Relaxed point defects in SrLa2O4 (Fd-3m)

Each is one defect in a periodic cell, named by the atoms that it adds and removes. Nearby atoms may have rearranged, and its site needn't be the most stable one. Unless it was free, the lattice is the bulk crystal's, which may come from another functional.

Ca in place of one La atom (CaLa15O32Sr8, charge -1), loosely relaxed in r2SCAN:
56
Lattice="0 0 10.3211 0 -10.3211 0 10.3211 0 0" pbc="T T T"
O 7.586 -10.18 0.131
O 5.326 -7.887 0.146
O 0.133 -2.726 0.127
O 2.435 -5 0.152
Sr 1.309 -9.011 1.311
Sr 6.44 -3.882 1.28
O 5.32 -10.161 2.433
O 7.622 -7.89 2.426
O 0.151 -4.999 2.434
O 2.431 -2.695 2.427
La 5.191 -7.677 2.632
La 2.635 -5.126 2.631
La 10.319 -2.58 2.57
La 7.745 -0.005 2.572
O 2.748 -7.57 2.746
O 5.024 -5.289 2.717
O 7.886 -2.437 2.694
O 10.186 -0.14 2.725
Sr 9.037 -6.443 3.874
Sr 3.876 -1.282 3.875
O 5.023 -7.594 5.025
O 2.724 -5.289 5.022
O 10.168 -2.438 4.991
O 7.886 -0.157 4.994
La 7.682 -2.647 5.125
La 2.629 -7.677 5.189
Ca 5.15 -5.16 5.16
La 0.001 -0.004 5.159
O 2.439 -10.163 5.322
O 0.147 -7.885 5.324
O 7.602 -5.032 5.293
O 5.293 -2.714 5.293
Sr 6.438 -9.039 6.434
Sr 1.278 -3.88 6.434
O 0.133 -10.178 7.594
O 2.428 -7.892 7.622
O 5.292 -5.029 7.598
O 7.565 -2.746 7.57
La 10.314 -7.736 7.748
La 7.684 -5.189 7.677
La 5.121 -2.641 7.683
La 2.577 -0.007 7.742
O 7.881 -7.62 7.878
O 10.168 -5.317 7.885
O 2.693 -2.44 7.882
O 4.999 -0.157 7.878
Sr 3.876 -6.444 9.035
Sr 9.007 -1.306 9.007
O 10.188 -7.592 10.187
O 7.886 -5.317 10.16
O 4.995 -2.44 10.166
O 2.721 -0.138 10.181
La 7.75 -7.736 10.312
La 10.318 -5.16 10.32
La 2.572 -2.577 10.314
La 5.152 -0.005 10.314

Ca in place of one La atom (CaLa15O32Sr8, charge +1), loosely relaxed in r2SCAN:
56
Lattice="0 0 10.3211 0 -10.3211 0 10.3211 0 0" pbc="T T T"
La 5.146 -10.285 0.033
La 2.609 -2.59 0.036
O 7.591 -10.173 0.11
O 2.479 -5.035 0.233
O 0.145 -2.748 0.153
O 5.326 -7.821 0.255
Sr 1.319 -8.997 1.311
Sr 6.595 -3.793 1.268
O 7.658 -7.938 2.394
O 0.213 -5.058 2.412
La 7.776 -10.32 2.541
O 5.327 -10.086 2.504
O 2.46 -2.764 2.477
La 0.01 -2.552 2.581
La 5.25 -7.74 2.73
La 2.484 -5.168 2.678
O 7.928 -2.383 2.668
O 10.21 -0.151 2.733
O 2.808 -7.54 2.758
O 6.005 -5.254 3.259
Sr 9.057 -6.528 3.73
Sr 3.856 -1.272 3.92
O 7.07 -5.069 4.33
O 2.669 -5.306 5.022
O 10.066 -2.502 4.998
O 7.821 -0.235 4.989
O 4.96 -7.604 5.093
La 7.594 -2.581 5.078
La 2.584 -7.738 5.205
La 10.295 -0.04 5.183
O 0.089 -7.921 5.296
O 2.388 -10.192 5.357
Ca 4.941 -5.159 5.383
O 5.233 -2.718 5.363
Sr 6.403 -9.056 6.466
Sr 1.264 -3.843 6.456
O 7.562 -2.787 7.518
O 0.086 -10.17 7.598
O 2.385 -7.888 7.629
La 10.283 -7.73 7.716
O 5.301 -5.017 7.66
La 5.116 -2.585 7.741
O 10.092 -5.289 7.837
La 7.648 -5.159 7.839
La 2.529 -0.002 7.791
O 7.843 -7.563 7.861
O 2.693 -2.434 7.938
O 4.965 -0.13 7.938
Sr 9.013 -1.331 9.001
Sr 3.865 -6.476 9.06
O 7.904 -5.269 10.109
O 10.171 -7.568 10.181
O 5.028 -2.402 10.237
O 2.73 -0.149 10.234
La 7.744 -7.773 10.312
La 0.061 -5.156 10.252

Ca in place of one La atom (CaLa15O32Sr8, charge +3), loosely relaxed in r2SCAN:
56
Lattice="0 0 10.3211 0 -10.3211 0 10.3211 0 0" pbc="T T T"
La 5.136 -10.283 0.043
La 2.607 -2.582 0.038
O 7.577 -10.181 0.123
O 2.481 -5.02 0.235
O 0.137 -2.751 0.156
O 5.325 -7.817 0.269
Sr 6.61 -3.763 1.206
Sr 1.325 -9.005 1.308
O 7.636 -7.927 2.403
O 0.215 -5.047 2.407
La 7.783 -10.318 2.536
O 5.319 -10.057 2.517
O 2.455 -2.773 2.473
La 0.004 -2.555 2.579
La 5.236 -7.748 2.716
La 2.479 -5.17 2.657
O 7.914 -2.391 2.685
O 10.201 -0.143 2.747
O 2.811 -7.537 2.759
O 6.04 -5.186 3.287
Sr 9.116 -6.557 3.709
Sr 3.855 -1.273 3.9
O 7.048 -5.156 4.321
O 2.657 -5.32 5.025
O 10.036 -2.504 5.009
O 7.822 -0.254 4.995
O 4.957 -7.565 5.109
La 7.591 -2.571 5.081
La 2.588 -7.758 5.206
La 10.299 -0.053 5.187
O 2.396 -10.196 5.348
O 0.137 -7.926 5.283
O 5.24 -2.746 5.348
Ca 4.903 -5.154 5.42
Sr 6.416 -9.056 6.484
Sr 1.242 -3.844 6.467
O 7.559 -2.788 7.515
O 0.106 -10.17 7.594
O 2.384 -7.892 7.627
La 10.286 -7.744 7.726
O 5.3 -5.008 7.668
La 2.538 -10.318 7.792
O 10.084 -5.305 7.831
La 7.655 -5.162 7.83
La 5.126 -2.569 7.75
O 7.853 -7.561 7.861
O 2.701 -2.432 7.933
O 4.969 -0.124 7.942
Sr 9.016 -1.318 8.988
Sr 3.861 -6.481 9.072
O 7.907 -5.275 10.096
O 10.158 -7.567 10.193
O 5.039 -2.386 10.206
O 2.728 -0.151 10.224
La 7.731 -7.763 10.313
La 0.053 -5.156 10.255

Ca in place of one La atom (CaLa15O32Sr8, charge +2, atomic moments summing to 0.9 μB), loosely relaxed in r2SCAN:
56
Lattice="0 0 10.3211 0 -10.3211 0 10.3211 0 0" pbc="T T T"
La 5.142 -10.282 0.02
La 2.603 -2.573 0.04
O 7.59 -10.175 0.126
O 2.481 -5.022 0.226
O 0.128 -2.754 0.16
O 5.322 -7.82 0.284
Sr 6.62 -3.721 1.158
Sr 1.333 -9.003 1.304
O 7.629 -7.924 2.42
O 0.214 -5.061 2.411
O 5.326 -10.089 2.52
O 2.45 -2.769 2.481
La 7.798 -0.001 2.532
La 0.008 -2.574 2.581
La 5.229 -7.801 2.724
La 2.478 -5.165 2.657
O 7.905 -2.402 2.697
O 10.205 -0.153 2.732
O 2.814 -7.548 2.757
O 6.018 -5.167 3.295
Sr 9.164 -6.6 3.7
Sr 3.851 -1.296 3.909
O 7.001 -5.173 4.302
O 2.635 -5.311 5.015
O 10.043 -2.496 5.002
O 7.814 -0.225 5.006
O 4.984 -7.517 5.101
La 7.588 -2.515 5.098
La 2.587 -7.745 5.211
La 10.317 -0.047 5.181
O 2.403 -10.196 5.345
O 0.132 -7.925 5.283
O 5.229 -2.784 5.345
Ca 4.853 -5.143 5.459
Sr 6.411 -9.03 6.478
Sr 1.241 -3.842 6.459
O 7.567 -2.779 7.515
O 0.102 -10.183 7.582
O 2.39 -7.878 7.621
La 10.284 -7.755 7.724
O 5.299 -5.009 7.68
La 5.113 -2.575 7.741
La 2.538 -10.319 7.788
O 10.091 -5.306 7.839
La 7.659 -5.162 7.842
O 7.843 -7.562 7.871
O 2.698 -2.439 7.931
O 4.981 -0.123 7.931
Sr 9.02 -1.323 8.993
Sr 3.864 -6.48 9.078
O 7.908 -5.267 10.106
O 10.162 -7.575 10.193
O 5.034 -2.392 10.209
O 2.743 -0.144 10.222
La 7.74 -7.754 10.317
La 0.068 -5.164 10.253
